Relaxed surfaces of TaNi15Cu4 (P4/mmm)

Miller indices refer to the conventional cell with roughly a = 3.6 Å, c = 17.6 Å. A slab's termination, or an adsorbate's site, needn't be the most stable one. Unless it was free, the lattice is the bulk crystal's, which may come from another functional.

A (115) slab (16 Cu, 60 Ni and 4 Ta atoms, net moment 30.2 μB), relaxed in r2SCAN with the first 40 atoms held:
80
Lattice="5.0138 0 0 2.5069 21.4849 0 0 0 21.1222" pbc="T T F"
Cu 5.014 2.737 6.249
Cu 5.014 11.258 6.206
Ni 3.765 13.415 6.2
Ni 6.263 13.415 6.2
Ni 5.014 15.659 6.161
Cu 5.014 19.975 6.231
Ni 1.244 0.606 6.319
Ni 3.769 0.606 6.319
Ni 2.507 2.747 6.326
Ni 1.262 4.865 6.334
Ni 3.751 4.865 6.334
Cu 2.507 7.001 6.253
Ni 5.014 6.992 6.333
Ni 1.24 9.123 6.319
Ni 3.774 9.123 6.319
Ni 2.507 11.256 6.335
Ta 2.507 15.615 6.266
Ni 3.768 17.831 6.323
Ni 6.26 17.831 6.323
Ni 2.507 19.958 6.319
Ta 5.014 14.2 8.191
Cu 2.507 1.293 8.314
Ni 5.014 1.298 8.291
Ni 1.245 3.416 8.301
Ni 3.769 3.416 8.301
Ni 2.507 5.548 8.302
Cu 5.014 5.546 8.331
Ni 1.262 7.666 8.303
Ni 3.752 7.666 8.303
Cu 2.507 9.792 8.315
Ni 5.014 9.82 8.264
Ni 3.766 11.954 8.283
Ni 6.261 11.954 8.283
Ni 2.507 14.16 8.284
Ni 3.745 16.378 8.298
Ni 6.283 16.378 8.298
Cu 2.507 18.525 8.321
Ni 5.014 18.53 8.301
Ni 3.771 20.642 8.286
Ni 6.256 20.642 8.286
Ni 1.245 1.978 10.323
Ni 3.769 1.978 10.323
Cu 2.507 4.1 10.311
Ni 5.014 4.096 10.333
Ni 1.265 6.237 10.338
Ni 3.748 6.237 10.338
Ni 2.507 8.349 10.323
Cu 5.013 8.353 10.303
Ni 1.237 10.5 10.324
Ni 3.777 10.499 10.324
Ni 5.014 12.719 10.34
Ni 3.754 14.925 10.34
Ni 6.273 14.925 10.34
Cu 5.014 17.086 10.308
Ni 3.768 19.212 10.322
Ni 6.259 19.212 10.322
Cu 2.507 21.333 10.294
Ni 5.014 21.331 10.322
Ta 2.507 12.679 10.431
Ni 2.507 17.059 10.358
Ni 1.263 0.527 12.292
Ni 3.75 0.527 12.292
Ni 2.507 2.646 12.302
Ni 1.244 4.786 12.307
Ni 3.769 4.786 12.307
Ni 5.013 6.92 12.306
Ni 1.261 9.047 12.301
Ni 3.752 9.047 12.301
Ni 5.014 15.623 12.29
Ni 3.746 17.754 12.304
Ni 6.281 17.754 12.304
Ni 2.507 19.885 12.293
Cu 5.014 2.655 12.376
Cu 2.507 6.903 12.393
Ta 5.014 11.264 12.358
Ni 3.756 13.463 12.422
Ni 6.271 13.463 12.422
Cu 2.507 15.619 12.417
Cu 5.014 19.877 12.372
Ni 2.507 11.217 12.459

A (115) slab with H2O added as an adsorbate (16 Cu, 2 H, 60 Ni, 1 O and 4 Ta atoms, net moment 30.2 μB), relaxed in r2SCAN with the first 40 atoms held:
83
Lattice="5.0138 0 0 2.5069 21.4849 0 0 0 21.1222" pbc="T T F"
Cu 5.014 2.737 6.249
Cu 5.014 11.258 6.206
Ni 3.765 13.415 6.2
Ni 6.263 13.415 6.2
Ni 5.014 15.659 6.161
Cu 5.014 19.975 6.231
Ni 1.244 0.606 6.319
Ni 3.769 0.606 6.319
Ni 2.507 2.747 6.326
Ni 1.262 4.865 6.334
Ni 3.751 4.865 6.334
Cu 2.507 7.001 6.253
Ni 5.014 6.992 6.333
Ni 1.24 9.123 6.319
Ni 3.774 9.123 6.319
Ni 2.507 11.256 6.335
Ta 2.507 15.615 6.266
Ni 3.768 17.831 6.323
Ni 6.26 17.831 6.323
Ni 2.507 19.958 6.319
Ta 5.014 14.2 8.191
Cu 2.507 1.293 8.314
Ni 5.014 1.298 8.291
Ni 1.245 3.416 8.301
Ni 3.769 3.416 8.301
Ni 2.507 5.548 8.302
Cu 5.014 5.546 8.331
Ni 1.262 7.666 8.303
Ni 3.752 7.666 8.303
Cu 2.507 9.792 8.315
Ni 5.014 9.82 8.264
Ni 3.766 11.954 8.283
Ni 6.261 11.954 8.283
Ni 2.507 14.16 8.284
Ni 3.745 16.378 8.298
Ni 6.283 16.378 8.298
Cu 2.507 18.525 8.321
Ni 5.014 18.53 8.301
Ni 3.771 20.642 8.286
Ni 6.256 20.642 8.286
Ni 1.244 1.978 10.323
Ni 3.769 1.978 10.323
Cu 2.506 4.101 10.311
Ni 5.013 4.098 10.334
Ni 1.266 6.237 10.34
Ni 3.747 6.237 10.34
Cu 5.014 8.35 10.294
Ni 2.506 8.354 10.312
Ni 1.225 10.501 10.331
Ni 3.792 10.505 10.336
Ni 5.014 12.707 10.349
Ni 3.756 14.925 10.338
Ni 6.271 14.925 10.339
Cu 5.014 17.086 10.308
Ni 3.768 19.211 10.322
Ni 6.259 19.211 10.322
Cu 2.507 21.332 10.294
Ni 5.013 21.33 10.323
Ta 2.506 12.678 10.404
Ni 2.507 17.058 10.359
Ni 1.262 0.527 12.293
Ni 3.75 0.527 12.292
Ni 2.506 2.647 12.302
Ni 1.244 4.787 12.307
Ni 3.768 4.787 12.307
Ni 5.012 6.919 12.308
Ni 1.254 9.037 12.285
Ni 3.75 9.032 12.275
Ni 5.013 15.62 12.289
Ni 3.746 17.752 12.304
Ni 6.28 17.752 12.305
Ni 2.506 19.884 12.293
Cu 5.013 2.656 12.376
Cu 2.504 6.907 12.4
Ni 2.498 11.207 12.395
Ni 3.752 13.461 12.404
Ni 6.273 13.46 12.405
Cu 2.506 15.615 12.417
Cu 5.013 19.876 12.373
Ta 5.016 11.266 12.491
O 4.799 11.011 14.729
H 4.741 10.053 14.871
H 3.92 11.371 14.933

A (115) slab with NH3 added as an adsorbate (16 Cu, 3 H, 1 N, 60 Ni and 4 Ta atoms, net moment 30.2 μB), relaxed in r2SCAN with the first 40 atoms held:
84
Lattice="5.0138 0 0 2.5069 21.4849 0 0 0 21.1222" pbc="T T F"
Cu 5.014 2.737 6.249
Cu 5.014 11.258 6.206
Ni 3.765 13.415 6.2
Ni 6.263 13.415 6.2
Ni 5.014 15.659 6.161
Cu 5.014 19.975 6.231
Ni 1.244 0.606 6.319
Ni 3.769 0.606 6.319
Ni 2.507 2.747 6.326
Ni 1.262 4.865 6.334
Ni 3.751 4.865 6.334
Cu 2.507 7.001 6.253
Ni 5.014 6.992 6.333
Ni 1.24 9.123 6.319
Ni 3.774 9.123 6.319
Ni 2.507 11.256 6.335
Ta 2.507 15.615 6.266
Ni 3.768 17.831 6.323
Ni 6.26 17.831 6.323
Ni 2.507 19.958 6.319
Ta 5.014 14.2 8.191
Cu 2.507 1.293 8.314
Ni 5.014 1.298 8.291
Ni 1.245 3.416 8.301
Ni 3.769 3.416 8.301
Ni 2.507 5.548 8.302
Cu 5.014 5.546 8.331
Ni 1.262 7.666 8.303
Ni 3.752 7.666 8.303
Cu 2.507 9.792 8.315
Ni 5.014 9.82 8.264
Ni 3.766 11.954 8.283
Ni 6.261 11.954 8.283
Ni 2.507 14.16 8.284
Ni 3.745 16.378 8.298
Ni 6.283 16.378 8.298
Cu 2.507 18.525 8.321
Ni 5.014 18.53 8.301
Ni 3.771 20.642 8.286
Ni 6.256 20.642 8.286
Ni 1.245 1.979 10.324
Ni 3.769 1.979 10.324
Cu 2.507 4.101 10.311
Ni 5.014 4.098 10.334
Ni 1.266 6.238 10.34
Ni 3.747 6.238 10.34
Ni 2.507 8.355 10.314
Cu 5.014 8.352 10.296
Ni 3.789 10.503 10.332
Ni 6.238 10.503 10.332
Ni 5.014 12.707 10.347
Ni 3.756 14.926 10.338
Ni 6.272 14.926 10.338
Cu 5.014 17.086 10.308
Ni 3.768 19.212 10.323
Ni 6.259 19.212 10.323
Cu 2.507 21.333 10.294
Ni 5.014 21.33 10.323
Ta 2.507 12.677 10.401
Ni 2.507 17.059 10.359
Ni 1.263 0.528 12.293
Ni 3.751 0.528 12.293
Ni 2.507 2.648 12.302
Ni 1.245 4.789 12.307
Ni 3.768 4.789 12.307
Ni 5.014 6.919 12.305
Ni 1.258 9.041 12.284
Ni 3.756 9.041 12.284
Ni 5.014 15.622 12.289
Ni 3.747 17.753 12.305
Ni 6.281 17.753 12.305
Ni 2.507 19.885 12.293
Cu 5.014 2.658 12.377
Cu 2.507 6.91 12.398
Ni 2.507 11.211 12.396
Ni 3.752 13.465 12.399
Ni 6.275 13.465 12.399
Cu 2.507 15.617 12.421
Cu 5.014 19.877 12.373
Ta 5.014 11.269 12.51
N 5.014 11.135 14.791
H 5.014 10.158 15.068
H 4.19 11.584 15.176
H 5.838 11.584 15.176
